Relaxed structures from a DFT study of Sn on Si's site in free-standing monolayer MoSi2N4

They can include metastable forms and reference structures, such as a clean host or a free molecule. Learned potentials proposed many of the starting structures, and made any amorphous part.

A slab (Mo36N144Si71Sn, charge -1, net moment 1 μB), relaxed in HSE06:
252
Lattice="17.2989 0 0 -8.6494 14.9813 0 0 0 23" pbc="T T F"
N 7.207 0.833 7.949
N 10.092 0.833 7.95
N 8.649 3.329 7.946
N 7.207 5.826 7.944
N 10.091 5.826 7.944
N -2.883 8.322 7.949
N 2.883 8.322 7.949
N 5.766 8.323 7.946
N 8.649 8.323 7.944
N 11.532 8.323 7.946
N -4.326 10.821 7.949
N -1.442 10.82 7.95
N 1.442 10.82 7.95
N 4.325 10.821 7.949
N 0 13.317 7.95
N 1.442 0.832 7.958
N 4.323 0.833 7.955
N 12.976 0.833 7.957
N 15.856 0.832 7.959
N 0 3.33 7.959
N 2.881 3.328 7.96
N 5.764 3.329 7.951
N 11.535 3.329 7.951
N 14.418 3.328 7.961
N -1.441 5.824 7.956
N 1.441 5.824 7.955
N 4.323 5.825 7.951
N 12.975 5.824 7.951
N 0 8.321 7.952
N 7.209 10.822 7.951
N 10.09 10.822 7.95
N -5.767 13.318 7.955
N -2.885 13.318 7.952
N 2.885 13.318 7.953
N 5.767 13.318 7.956
N 8.649 13.319 7.96
Si 8.649 6.658 8.449
Si 0 1.665 8.46
Si 2.883 1.664 8.467
Si 5.765 1.665 8.458
Si 8.649 1.665 8.453
Si 11.533 1.665 8.458
Si 14.416 1.664 8.468
Si -1.441 4.162 8.467
Si 1.441 4.161 8.467
Si 4.324 4.161 8.461
Si 7.207 4.162 8.452
Si 10.091 4.162 8.452
Si 12.975 4.161 8.461
Si -2.883 6.657 8.458
Si 0 6.657 8.462
Si 2.882 6.658 8.457
Si 5.766 6.658 8.451
Si 11.532 6.658 8.452
Si -4.325 9.155 8.452
Si -1.442 9.155 8.456
Si 1.441 9.155 8.456
Si 4.325 9.155 8.452
Si 7.208 9.156 8.451
Si 10.09 9.155 8.451
Si -5.767 11.653 8.457
Si -2.884 11.652 8.456
Si 0 11.652 8.456
Si 2.884 11.653 8.456
Si 5.767 11.653 8.458
Si 8.649 11.654 8.46
Si -7.208 14.15 8.466
Si -4.326 14.15 8.461
Si -1.442 14.15 8.456
Si 1.442 14.149 8.456
Si 4.326 14.15 8.463
Si 7.207 14.15 8.467
N 0.002 1.665 10.188
N 2.883 1.665 10.198
N 5.764 1.664 10.188
N 8.651 1.665 10.182
N 11.533 1.667 10.189
N 14.414 1.661 10.199
N -1.442 4.165 10.199
N 1.44 4.162 10.198
N 4.324 4.16 10.192
N 7.206 4.164 10.182
N 10.091 4.161 10.182
N 12.978 4.16 10.192
N -2.884 6.654 10.188
N 0.002 6.657 10.193
N 2.881 6.658 10.188
N 5.766 6.655 10.182
N 8.651 6.659 10.179
N 11.531 6.658 10.182
N -4.323 9.155 10.182
N -1.443 9.156 10.186
N 1.441 9.153 10.186
N 4.327 9.156 10.182
N 7.208 9.157 10.181
N 10.089 9.154 10.181
N -5.769 11.655 10.187
N -2.884 11.651 10.186
N 0.002 11.653 10.186
N 2.882 11.654 10.186
N 5.767 11.652 10.188
N 8.651 11.656 10.191
N -7.207 14.147 10.198
N 1.441 14.148 10.187
N -4.325 14.151 10.192
N -1.443 14.151 10.186
N 4.328 14.151 10.193
N 7.204 14.15 10.199
Mo 0 -0.001 11.423
Mo 2.884 -0.001 11.43
Mo 5.768 0 11.418
Mo 8.649 0.001 11.414
Mo 11.531 0.001 11.419
Mo 14.415 -0.001 11.432
Mo -1.443 2.498 11.423
Mo 1.443 2.498 11.423
Mo 4.326 2.497 11.425
Mo 7.209 2.499 11.411
Mo 10.09 2.499 11.411
Mo 12.973 2.497 11.426
Mo -2.884 4.994 11.425
Mo 0 4.995 11.431
Mo 2.883 4.995 11.425
Mo 5.767 4.994 11.414
Mo 8.649 4.995 11.41
Mo 11.532 4.994 11.415
Mo -1.443 7.492 11.418
Mo 1.443 7.492 11.418
Mo 4.327 7.491 11.411
Mo 7.209 7.49 11.41
Mo 10.09 7.49 11.41
Mo 12.972 7.491 11.411
Mo -2.884 9.987 11.414
Mo 0 9.988 11.416
Mo 2.884 9.987 11.414
Mo 5.767 9.986 11.411
Mo 8.649 9.987 11.414
Mo 11.531 9.985 11.41
Mo -7.208 12.484 11.424
Mo -4.324 12.483 11.418
Mo -1.442 12.484 11.416
Mo 1.441 12.484 11.416
Mo 4.324 12.483 11.418
Mo 7.207 12.484 11.425
N 0.002 1.665 12.597
N 5.776 1.666 12.644
N 8.651 1.668 12.64
N 11.521 1.669 12.644
N 7.209 4.165 12.641
N 10.088 4.162 12.642
N -2.892 6.664 12.644
N 2.889 6.667 12.644
N 5.768 6.657 12.641
N 8.651 6.659 12.64
N 11.529 6.661 12.641
N -4.326 9.154 12.64
N -1.444 9.158 12.646
N 1.442 9.155 12.646
N 4.329 9.154 12.64
N 7.207 9.154 12.641
N 10.09 9.151 12.641
N -5.765 11.643 12.643
N -2.883 11.648 12.646
N 5.763 11.64 12.644
N 8.651 11.649 12.65
N 0.002 11.653 12.646
N 2.881 11.652 12.646
N 1.438 14.148 12.646
N -1.441 14.151 12.646
N 2.882 1.662 12.67
N 14.416 1.659 12.672
N -1.439 4.164 12.671
N 1.437 4.161 12.671
N 4.329 4.164 12.65
N 12.972 4.164 12.651
N 0.002 6.665 12.652
N -7.205 14.15 12.67
N -4.317 14.146 12.652
N 4.321 14.146 12.653
N 7.203 14.153 12.671
Si 2.955 1.649 14.403
Si 14.343 1.648 14.404
Si 5.798 1.666 14.372
Si 8.65 1.667 14.37
Si 11.5 1.666 14.373
Si -1.464 4.231 14.404
Si 1.464 4.232 14.403
Si 4.331 4.165 14.38
Si 7.211 4.165 14.371
Si 10.088 4.165 14.372
Si 12.968 4.165 14.381
Si -2.9 6.685 14.372
Si 0 6.685 14.384
Si 2.9 6.686 14.372
Si 5.771 6.659 14.371
Si 8.649 6.658 14.37
Si 11.528 6.659 14.371
Si -4.327 9.154 14.37
Si -1.443 9.163 14.376
Si 1.443 9.163 14.376
Si 4.327 9.154 14.37
Si 7.209 9.151 14.371
Si 10.089 9.15 14.371
Si -5.752 11.624 14.372
Si -2.877 11.647 14.376
Si 2.877 11.647 14.377
Si 5.751 11.624 14.372
Si 8.649 11.646 14.38
Si 0 11.652 14.376
Si -7.158 14.095 14.403
Si -4.301 14.136 14.384
Si -1.434 14.147 14.376
Si 1.434 14.147 14.377
Si 4.301 14.136 14.384
Si 7.157 14.095 14.404
Sn 0 1.664 14.612
N 4.39 0.82 14.888
N 7.225 0.83 14.882
N 10.074 0.829 14.883
N 12.908 0.82 14.89
N 2.887 3.332 14.895
N 5.774 3.331 14.88
N 8.649 3.331 14.877
N 11.524 3.331 14.881
N 14.411 3.33 14.896
N 4.33 5.832 14.88
N 7.21 5.828 14.879
N 10.088 5.827 14.879
N 12.968 5.832 14.881
N -1.464 5.888 14.889
N 1.464 5.888 14.889
N -2.889 8.339 14.882
N 0 8.343 14.886
N 2.889 8.339 14.882
N 5.768 8.322 14.877
N 8.649 8.32 14.878
N 11.531 8.322 14.877
N -4.314 10.807 14.882
N -1.439 10.822 14.884
N 1.438 10.822 14.884
N 4.313 10.807 14.882
N 7.205 10.812 14.88
N 10.093 10.812 14.88
N -5.723 13.266 14.888
N -2.866 13.306 14.886
N 0 13.313 14.884
N 2.865 13.307 14.887
N 5.723 13.266 14.889
N 8.649 13.313 14.894
N 1.671 0.699 15.055
N 15.628 0.701 15.056
N 0 3.594 15.055

A slab (Mo36N144Si71Sn), relaxed in rev-vdW-DF2:
252
Lattice="17.4158 0 0 -8.7079 15.0825 0 0 0 23" pbc="T T F"
N 1.452 0.838 7.933
N 4.352 0.838 7.93
N 7.255 0.838 7.923
N 10.161 0.838 7.923
N 13.064 0.838 7.93
N 15.964 0.838 7.933
N 0 3.352 7.933
N 2.9 3.35 7.935
N 5.803 3.352 7.925
N 8.708 3.352 7.92
N 11.613 3.352 7.925
N 14.515 3.35 7.935
N -1.451 5.863 7.93
N 1.451 5.863 7.93
N 4.353 5.864 7.925
N 7.256 5.865 7.918
N 10.16 5.865 7.918
N 13.063 5.864 7.925
N -2.902 8.378 7.923
N 0 8.377 7.926
N 2.902 8.378 7.923
N 5.805 8.379 7.92
N 8.708 8.38 7.918
N 11.61 8.379 7.92
N -4.355 10.894 7.923
N -1.452 10.893 7.924
N 1.452 10.893 7.924
N 4.355 10.894 7.923
N 7.258 10.895 7.925
N 10.158 10.895 7.925
N -5.807 13.408 7.93
N -2.904 13.408 7.926
N 0 13.407 7.924
N 2.904 13.408 7.926
N 5.807 13.408 7.93
N 8.708 13.409 7.935
Si 0 1.676 8.43
Si 2.902 1.675 8.436
Si 5.804 1.676 8.426
Si 8.708 1.676 8.421
Si 11.612 1.676 8.426
Si 14.514 1.675 8.436
Si -1.451 4.189 8.436
Si 1.451 4.189 8.436
Si 4.353 4.189 8.429
Si 7.256 4.19 8.42
Si 10.16 4.19 8.42
Si 13.063 4.189 8.429
Si -2.902 6.702 8.426
Si 0 6.702 8.43
Si 2.902 6.702 8.426
Si 5.805 6.703 8.42
Si 8.708 6.703 8.417
Si 11.611 6.703 8.42
Si -4.354 9.217 8.421
Si -1.451 9.216 8.424
Si 1.451 9.216 8.424
Si 4.354 9.217 8.421
Si 7.257 9.217 8.42
Si 10.159 9.217 8.42
Si -5.806 11.732 8.426
Si -2.903 11.731 8.424
Si 0 11.731 8.424
Si 2.903 11.731 8.424
Si 5.806 11.732 8.426
Si 8.708 11.732 8.429
Si -7.256 14.245 8.436
Si -4.355 14.245 8.43
Si -1.452 14.245 8.424
Si 1.452 14.245 8.424
Si 4.355 14.245 8.431
Si 7.256 14.245 8.436
N 0 1.676 10.171
N 2.903 1.674 10.18
N 5.803 1.677 10.169
N 8.708 1.676 10.163
N 11.613 1.677 10.169
N 14.512 1.674 10.18
N -1.45 4.191 10.18
N 1.45 4.191 10.18
N 4.351 4.188 10.173
N 7.256 4.191 10.163
N 10.16 4.191 10.163
N 13.065 4.188 10.173
N -2.902 6.701 10.169
N 0 6.702 10.174
N 2.902 6.701 10.169
N 5.806 6.702 10.163
N 8.708 6.703 10.16
N 11.61 6.702 10.163
N -4.354 9.217 10.163
N -1.451 9.217 10.167
N 1.451 9.217 10.167
N 4.354 9.217 10.163
N 7.258 9.217 10.163
N 10.158 9.217 10.163
N -5.807 11.732 10.169
N -2.903 11.731 10.167
N 0 11.731 10.167
N 2.903 11.731 10.167
N 5.807 11.732 10.169
N 8.708 11.734 10.173
N -7.255 14.245 10.18
N -4.356 14.246 10.174
N -1.452 14.245 10.167
N 1.452 14.245 10.167
N 4.356 14.246 10.174
N 7.255 14.245 10.18
Mo 2.904 -0.001 11.427
Mo 5.807 0 11.414
Mo 8.708 0.001 11.41
Mo 11.609 0 11.414
Mo 14.511 -0.001 11.427
Mo -1.453 2.515 11.421
Mo 1.453 2.515 11.421
Mo 4.355 2.513 11.421
Mo 7.258 2.516 11.407
Mo 10.158 2.516 11.407
Mo 13.061 2.513 11.421
Mo -2.903 5.028 11.421
Mo 0 5.03 11.427
Mo 2.903 5.028 11.421
Mo 5.806 5.028 11.41
Mo 8.708 5.029 11.406
Mo 11.61 5.028 11.41
Mo -1.452 7.543 11.414
Mo 1.452 7.543 11.414
Mo 4.357 7.541 11.407
Mo 7.258 7.541 11.406
Mo 10.158 7.541 11.406
Mo 13.059 7.541 11.407
Mo -2.903 10.055 11.41
Mo 0 10.055 11.412
Mo 2.903 10.055 11.41
Mo 5.806 10.053 11.407
Mo 8.708 10.055 11.41
Mo 11.609 10.053 11.407
Mo -7.256 12.568 11.421
Mo -4.353 12.567 11.414
Mo -1.451 12.569 11.412
Mo 1.451 12.569 11.412
Mo 4.353 12.567 11.414
Mo 7.256 12.568 11.421
Mo -8.708 15.081 11.421
N 0 1.676 12.613
N 2.902 1.671 12.682
N 5.816 1.679 12.654
N 8.708 1.679 12.651
N 11.6 1.679 12.655
N 14.514 1.671 12.682
N -1.447 4.191 12.682
N 1.447 4.191 12.682
N 4.357 4.191 12.661
N 7.259 4.192 12.652
N 10.157 4.192 12.652
N 13.059 4.191 12.661
N -2.911 6.711 12.654
N 0 6.711 12.664
N 2.911 6.711 12.655
N 5.808 6.704 12.652
N 8.708 6.703 12.651
N 11.608 6.704 12.652
N -4.357 9.215 12.651
N -1.453 9.219 12.657
N 1.453 9.219 12.657
N 4.357 9.215 12.651
N 7.257 9.214 12.652
N 10.159 9.214 12.652
N -5.802 11.72 12.654
N -2.902 11.729 12.657
N 0 11.731 12.657
N 2.902 11.729 12.657
N 5.802 11.72 12.655
N 8.708 11.727 12.661
N -7.253 14.247 12.682
N -4.348 14.241 12.664
N -1.449 14.245 12.657
N 1.449 14.245 12.657
N 4.348 14.241 12.664
N 7.253 14.247 12.682
Si 2.975 1.661 14.427
Si 5.838 1.677 14.395
Si 8.708 1.678 14.393
Si 11.578 1.677 14.395
Si 14.44 1.661 14.427
Si 4.36 4.193 14.404
Si 7.26 4.193 14.395
Si 10.156 4.193 14.395
Si 13.056 4.193 14.404
Si -1.474 4.26 14.427
Si 1.474 4.26 14.427
Si -2.92 6.731 14.395
Si 0 6.731 14.408
Si 2.92 6.731 14.395
Si 5.81 6.704 14.395
Si 8.708 6.703 14.393
Si 11.606 6.704 14.395
Si -4.356 9.216 14.393
Si -1.453 9.225 14.4
Si 1.453 9.225 14.4
Si 4.356 9.216 14.393
Si 7.258 9.212 14.395
Si 10.158 9.212 14.395
Si -5.79 11.702 14.395
Si -2.897 11.726 14.4
Si 0 11.731 14.4
Si 2.897 11.726 14.4
Si 5.79 11.702 14.395
Si 8.708 11.724 14.404
Si -7.207 14.189 14.427
Si -4.331 14.231 14.407
Si -1.444 14.242 14.4
Si 1.444 14.242 14.4
Si 4.33 14.231 14.408
Si 7.207 14.189 14.427
Sn 0 1.676 14.655
N 4.42 0.826 14.906
N 7.274 0.835 14.9
N 10.142 0.835 14.9
N 12.995 0.826 14.906
N 2.907 3.354 14.914
N 5.814 3.354 14.899
N 8.708 3.354 14.895
N 11.602 3.354 14.899
N 14.509 3.354 14.914
N -1.474 5.929 14.906
N 1.474 5.929 14.906
N 4.36 5.872 14.899
N 7.259 5.867 14.896
N 10.157 5.867 14.896
N 13.056 5.872 14.899
N -2.909 8.396 14.901
N 0 8.4 14.905
N 2.909 8.396 14.901
N 5.807 8.378 14.895
N 8.708 8.376 14.896
N 11.609 8.378 14.895
N -4.343 10.879 14.9
N -1.448 10.895 14.903
N 1.448 10.895 14.903
N 4.343 10.879 14.901
N 7.254 10.885 14.899
N 10.162 10.885 14.899
N -5.762 13.355 14.906
N -2.885 13.396 14.905
N 0 13.403 14.903
N 2.885 13.396 14.905
N 5.762 13.355 14.906
N 8.708 13.402 14.914
N 1.691 0.7 15.082
N 15.725 0.699 15.082
N 0 3.628 15.082

A slab (Mo36N144Si71Sn, charge -1, net moment 1 μB), relaxed in rev-vdW-DF2:
252
Lattice="17.4158 0 0 -8.7079 15.0825 0 0 0 23" pbc="T T F"
N 1.456 0.835 7.313
N 4.354 0.838 7.326
N 7.256 0.838 7.321
N 10.16 0.838 7.321
N 13.062 0.838 7.326
N 15.96 0.835 7.313
N 0 3.357 7.312
N 2.9 3.35 7.329
N 5.803 3.352 7.324
N 8.708 3.352 7.32
N 11.613 3.352 7.324
N 14.516 3.35 7.329
N -1.451 5.865 7.326
N 1.451 5.865 7.325
N 4.353 5.864 7.324
N 7.256 5.865 7.318
N 10.16 5.865 7.318
N 13.063 5.864 7.324
N -2.902 8.378 7.321
N 0 8.379 7.321
N 2.903 8.378 7.321
N 5.806 8.379 7.32
N 8.708 8.379 7.318
N 11.61 8.379 7.32
N -4.355 10.894 7.321
N -1.451 10.893 7.32
N 1.451 10.893 7.32
N 4.355 10.894 7.321
N 7.258 10.895 7.324
N 10.158 10.895 7.324
N -5.805 13.407 7.326
N -2.903 13.407 7.322
N 0 13.407 7.32
N 2.903 13.407 7.321
N 5.806 13.407 7.325
N 8.708 13.409 7.329
Si 0 1.676 7.807
Si 2.901 1.674 7.839
Si 5.804 1.675 7.832
Si 8.708 1.676 7.828
Si 11.612 1.675 7.832
Si 14.515 1.674 7.839
Si -1.449 4.189 7.839
Si 1.449 4.189 7.839
Si 4.351 4.188 7.836
Si 7.256 4.19 7.828
Si 10.16 4.189 7.828
Si 13.065 4.188 7.836
Si -2.901 6.702 7.832
Si 0 6.703 7.834
Si 2.902 6.702 7.832
Si 5.805 6.702 7.828
Si 8.708 6.703 7.826
Si 11.611 6.702 7.828
Si -4.354 9.217 7.828
Si -1.451 9.217 7.829
Si 1.451 9.217 7.829
Si 4.354 9.217 7.828
Si 7.257 9.218 7.828
Si 10.159 9.218 7.828
Si -5.806 11.732 7.832
Si -2.903 11.731 7.829
Si 0 11.731 7.829
Si 2.903 11.731 7.829
Si 5.806 11.732 7.832
Si 8.708 11.734 7.835
Si -7.256 14.247 7.839
Si -4.354 14.245 7.834
Si -1.452 14.245 7.829
Si 1.452 14.245 7.829
Si 4.354 14.245 7.834
Si 7.256 14.247 7.839
N 0 1.676 9.538
N 2.903 1.67 9.579
N 5.804 1.675 9.572
N 8.708 1.675 9.567
N 11.612 1.675 9.572
N 14.513 1.67 9.579
N -1.446 4.193 9.579
N 1.446 4.193 9.579
N 4.348 4.186 9.576
N 7.255 4.19 9.568
N 10.161 4.19 9.568
N 13.067 4.186 9.576
N -2.901 6.703 9.572
N 0 6.706 9.573
N 2.901 6.703 9.572
N 5.805 6.702 9.568
N 8.708 6.703 9.566
N 11.611 6.702 9.568
N -4.353 9.218 9.567
N -1.451 9.219 9.569
N 1.451 9.219 9.569
N 4.353 9.218 9.567
N 7.258 9.218 9.568
N 10.158 9.218 9.568
N -5.805 11.733 9.572
N -2.901 11.731 9.569
N 0 11.731 9.569
N 2.901 11.731 9.569
N 5.805 11.733 9.572
N 8.708 11.737 9.576
N -7.251 14.248 9.579
N -4.352 14.243 9.574
N -1.45 14.243 9.569
N 1.45 14.243 9.569
N 4.351 14.243 9.573
N 7.251 14.248 9.579
Mo 0 0.021 10.822
Mo 5.807 -0.001 10.817
Mo 8.708 -0.001 10.815
Mo 11.608 -0.001 10.817
Mo -1.432 2.503 10.822
Mo 1.433 2.503 10.822
Mo 4.351 2.509 10.822
Mo 7.257 2.514 10.812
Mo 10.159 2.514 10.812
Mo 13.065 2.508 10.822
Mo -2.897 5.028 10.822
Mo 0 5.032 10.825
Mo 2.897 5.028 10.822
Mo 5.802 5.025 10.816
Mo 8.708 5.028 10.812
Mo 11.614 5.025 10.816
Mo -4.355 7.542 10.812
Mo -1.451 7.544 10.817
Mo 1.451 7.544 10.817
Mo 4.355 7.542 10.812
Mo 7.257 7.541 10.812
Mo 10.159 7.541 10.812
Mo -5.805 10.054 10.812
Mo -2.902 10.055 10.815
Mo 0 10.056 10.816
Mo 2.902 10.055 10.814
Mo 5.805 10.054 10.812
Mo 8.708 10.059 10.815
Mo -7.253 12.574 10.822
Mo -4.352 12.568 10.817
Mo -1.45 12.568 10.816
Mo 1.45 12.568 10.816
Mo 4.352 12.568 10.817
Mo 7.253 12.574 10.822
Mo -5.801 15.08 10.825
Mo 5.801 15.08 10.825
N 0 1.676 11.958
N 2.898 1.667 12.071
N 5.813 1.677 12.056
N 8.708 1.678 12.057
N 11.603 1.677 12.056
N 14.518 1.667 12.071
N -1.441 4.19 12.071
N 1.441 4.19 12.071
N 4.35 4.187 12.064
N 7.257 4.19 12.058
N 10.159 4.19 12.058
N 13.066 4.187 12.064
N -2.907 6.709 12.056
N 0 6.711 12.063
N 2.908 6.709 12.056
N 5.806 6.703 12.058
N 8.708 6.703 12.057
N 11.61 6.703 12.058
N -4.355 9.216 12.057
N -1.452 9.219 12.061
N 1.452 9.219 12.061
N 4.355 9.216 12.057
N 7.257 9.217 12.057
N 10.159 9.217 12.057
N -5.803 11.724 12.056
N -2.901 11.729 12.061
N 0 11.731 12.062
N 2.901 11.729 12.061
N 5.803 11.724 12.056
N 8.708 11.735 12.064
N -4.347 14.241 12.063
N -1.449 14.244 12.061
N 1.449 14.244 12.061
N 4.347 14.241 12.063
N -7.251 14.253 12.071
N 7.251 14.253 12.071
Si 2.869 1.656 13.832
Si 5.806 1.675 13.801
Si 8.708 1.676 13.8
Si 11.609 1.675 13.801
Si 14.546 1.656 13.832
Si -1.418 4.171 13.831
Si 1.418 4.171 13.831
Si 4.339 4.181 13.811
Si 7.254 4.189 13.801
Si 10.162 4.189 13.801
Si 13.076 4.181 13.811
Si -2.902 6.705 13.801
Si 0 6.697 13.814
Si 2.902 6.705 13.801
Si 5.804 6.701 13.801
Si 8.708 6.703 13.8
Si 11.612 6.701 13.801
Si -4.354 9.217 13.8
Si -1.451 9.216 13.806
Si 1.451 9.216 13.806
Si 4.354 9.217 13.8
Si 7.258 9.22 13.801
Si 10.158 9.22 13.801
Si -5.804 11.73 13.801
Si -2.904 11.732 13.806
Si 0 11.731 13.806
Si 2.904 11.732 13.806
Si 5.804 11.73 13.801
Si 8.708 11.748 13.81
Si -4.36 14.248 13.814
Si -1.453 14.245 13.806
Si 1.453 14.245 13.806
Si 4.36 14.248 13.814
Si -7.256 14.283 13.832
Si 7.256 14.283 13.832
N 4.377 0.841 14.297
N 7.262 0.839 14.305
N 10.154 0.839 14.305
N 13.038 0.841 14.297
N 2.898 3.349 14.317
N 14.518 3.349 14.317
N 5.806 3.353 14.304
N 8.708 3.353 14.303
N 11.61 3.353 14.304
N -1.466 5.884 14.297
N 1.466 5.884 14.297
N 4.356 5.865 14.304
N 7.257 5.866 14.305
N 10.158 5.866 14.305
N 13.06 5.865 14.304
N -2.907 8.383 14.305
N 0 8.383 14.309
N 2.907 8.383 14.305
N 5.807 8.378 14.303
N 8.708 8.378 14.305
N 11.609 8.378 14.303
N -4.352 10.888 14.305
N -1.451 10.893 14.309
N 1.451 10.893 14.309
N 4.352 10.888 14.305
N 7.258 10.891 14.304
N 10.158 10.892 14.304
N -5.797 13.385 14.297
N -2.899 13.405 14.309
N 0 13.406 14.309
N 2.899 13.405 14.309
N 5.796 13.385 14.297
N 8.708 13.412 14.317
N 1.563 0.774 14.44
N 15.853 0.774 14.44
N 0 3.48 14.44
Sn 0 1.677 15.688
